Relaxed surfaces of TeSe2 (C2)

Miller indices refer to the conventional cell with roughly a = 7.5 Å, b = 4.3 Å, c = 5.3 Å, beta = 90.5°. A slab's termination, or an adsorbate's site, needn't be the most stable one. Unless it was free, the lattice is the bulk crystal's, which may come from another functional.

A (100) slab (8 Se and 4 Te atoms), relaxed in r2SCAN+rVV10:
12
Lattice="4.2571 0 0 0 5.3453 0 0 0 27.4172" pbc="T T F"
Se 0.493 1.881 7.093
Te 3.177 0.019 7.949
Se 0.535 3.523 8.846
Se 2.658 1.763 10.922
Te 1.029 5.271 11.799
Se 2.658 3.431 12.679
Se 0.529 1.693 14.738
Te 3.158 5.199 15.619
Se 0.529 3.361 16.496
Se 2.663 1.601 18.571
Te 1.048 5.105 19.469
Se 2.621 3.244 20.324

A (310) slab (14 Se and 7 Te atoms), relaxed in r2SCAN+rVV10 with the first 9 atoms held:
21
Lattice="5.3453 0 0 -0.0736 7.4304 0 0 0 28.9097" pbc="T T F"
Te 0 6.37 11.484
Se 3.584 0.79 11.561
Se 1.835 7.321 13.073
Te 0.074 2.598 13.66
Se 3.584 4.448 13.738
Se 1.909 3.549 15.249
Te 0.074 6.256 15.837
Se 3.658 0.676 15.915
Se 1.909 7.207 17.426
Se 3.515 0.744 7.279
Te -0.038 6.472 7.269
Se 1.761 7.361 8.878
Te 0.026 2.734 9.337
Se 3.491 4.508 9.385
Se 1.831 3.644 10.952
Te 0.17 2.52 17.956
Se 3.652 4.355 18.016
Se 1.995 3.491 19.509
Se 3.744 0.675 20.217
Te 0.156 6.273 20.155
Se 1.994 7.219 21.657

A (110) slab (10 Se and 5 Te atoms), relaxed in r2SCAN+rVV10 with the first 7 atoms held:
15
Lattice="4.3556 0 0 0.0903 5.3445 0 0 0 30.9674" pbc="T T F"
Se 1.31 3.562 11.836
Se 2.816 1.861 12.696
Te 0.733 0.061 14.558
Se 3.585 3.598 15.55
Se 0.735 1.896 16.41
Te 3.009 0.096 18.272
Se 1.505 3.633 19.264
Te 0.686 0.05 7.138
Se 3.594 3.556 8.007
Se 0.718 1.849 8.968
Te 2.811 0.024 10.873
Se 3 1.923 20.128
Te 0.716 0.131 22.058
Se 3.563 3.665 23.018
Se 0.62 1.943 23.869

A (201) slab (20 Se and 10 Te atoms), relaxed in r2SCAN+rVV10 with the first 16 atoms held:
30
Lattice="6.8379 0 0 2.6503 8.0911 0 0 0 29.8867" pbc="T T F"
Se 6.196 1.895 11.594
Se 7.521 5.941 11.594
Se 1.627 1.152 12.042
Se 2.952 5.197 12.042
Te 5.777 3.747 13.381
Te 7.102 7.793 13.381
Se 2.075 3.245 14.72
Se 3.4 7.29 14.72
Se 4.344 2.502 15.167
Se 5.669 6.547 15.167
Te 7.169 1.051 16.506
Te 8.494 5.097 16.506
Se 3.466 0.549 17.845
Se 4.792 4.595 17.845
Se 7.061 3.851 18.292
Se 8.386 7.897 18.292
Te 6.782 1.812 7.327
Se 4.677 4.802 8.301
Se 3.348 0.644 8.436
Se 6.898 3.907 8.702
Se 5.638 0.064 8.773
Te 2.977 2.467 10.242
Te 4.345 6.467 10.218
Te 3.148 2.395 19.65
Te 4.416 6.442 19.652
Se 6.438 2.063 21.142
Se 7.689 5.916 21.19
Se 1.772 1.14 21.452
Se 3.162 5.287 21.58
Te 6.556 4.154 22.578
